Relaxed surfaces of PrNi4B (P6/mmm)

Miller indices refer to the conventional cell with roughly a = 5.1 Å, c = 7.0 Å. A slab's termination, or an adsorbate's site, needn't be the most stable one. Unless it was free, the lattice is the bulk crystal's, which may come from another functional.

A (21-32) slab (14 B, 56 Ni and 14 Pr atoms), relaxed in r2SCAN with the first 30 atoms held:
84
Lattice="8.5674 0 0 -2.6004 11.9717 0 0 0 26.0095" pbc="T T F"
Ni 2.984 0.648 11.394
B 1.683 6.634 11.394
Ni 2.023 10.735 11.512
Ni 2.835 4.992 11.773
Ni 4.475 3.107 11.891
B 3.175 9.093 11.891
Ni 6.861 2.452 12.258
Ni 1.277 8.438 12.258
Pr 5.967 5.566 12.389
Pr 4.667 11.552 12.389
Ni 2.09 2.695 12.519
Ni 5.073 8.681 12.519
B 0.192 2.04 12.886
Ni -1.109 8.025 12.886
Ni 0.531 6.141 13.005
Ni 1.344 0.398 13.265
B 1.683 4.499 13.384
Ni 0.383 10.485 13.384
Ni -0.215 3.843 13.751
Ni 2.769 9.829 13.751
Pr 4.475 0.972 13.881
Pr 3.175 6.958 13.881
Ni 3.581 4.087 14.012
Ni -2.003 10.072 14.012
Ni 5.967 3.431 14.379
B 4.667 9.417 14.379
Ni 7.607 1.546 14.498
Ni 5.819 7.775 14.758
Ni -1.109 5.89 14.877
B -2.409 11.876 14.877
Pr 5.991 1.207 7.755
Ni 5.397 4.114 8.004
Pr 4.752 7.287 8.056
Ni 0.43 4.584 8.183
Ni 3.845 10.37 8.183
B 7.255 3.783 8.414
Ni 6.143 9.868 8.628
Ni -1.058 7.925 8.729
Ni -0.148 2.192 8.87
B 0.168 6.363 8.892
Pr 1.577 8.906 9.05
Ni 1.516 0.174 9.083
Ni 6.875 5.631 9.211
Pr 3.004 2.796 9.381
Ni 1.275 11.76 9.351
Ni 2.05 5.998 9.547
Ni 5.093 11.894 9.583
B 3.14 11.212 9.814
Ni 4.466 5.255 9.921
Ni 6.093 3.289 10.049
Ni 4.311 9.551 10.318
B 7.262 1.705 10.408
Ni 5.939 7.675 10.469
Ni 5.386 1.056 10.72
Ni -0.172 7.064 10.783
Pr 0.189 4.184 10.886
Ni 0.616 1.299 11.045
Ni 3.541 7.315 10.992
Pr -1.054 10.127 11.018
Ni 1.293 5.235 15.24
Pr 0.288 8.424 15.243
Ni 4.305 11.19 15.246
Pr 1.652 2.378 15.374
Ni -0.546 11.427 15.474
Ni 5.074 5.473 15.596
B 3.237 4.814 15.874
Ni 3.601 8.852 15.985
Ni 2.061 10.81 16.045
Ni 5.906 1.222 16.252
Ni 4.332 3.168 16.283
B 4.775 7.263 16.425
Ni 8.365 0.639 16.677
Ni 2.941 6.592 16.699
Ni 6.68 6.918 16.828
Pr 7.294 3.834 16.885
Ni 3.553 0.89 16.968
Ni 0.477 6.414 17.169
Pr 5.974 9.786 17.185
B 1.66 0.171 17.352
Ni 2.133 4.336 17.392
Ni 1.655 8.637 17.418
Ni 0.252 10.584 17.514
B 3.126 2.666 17.693
Ni 1.41 1.94 18.059
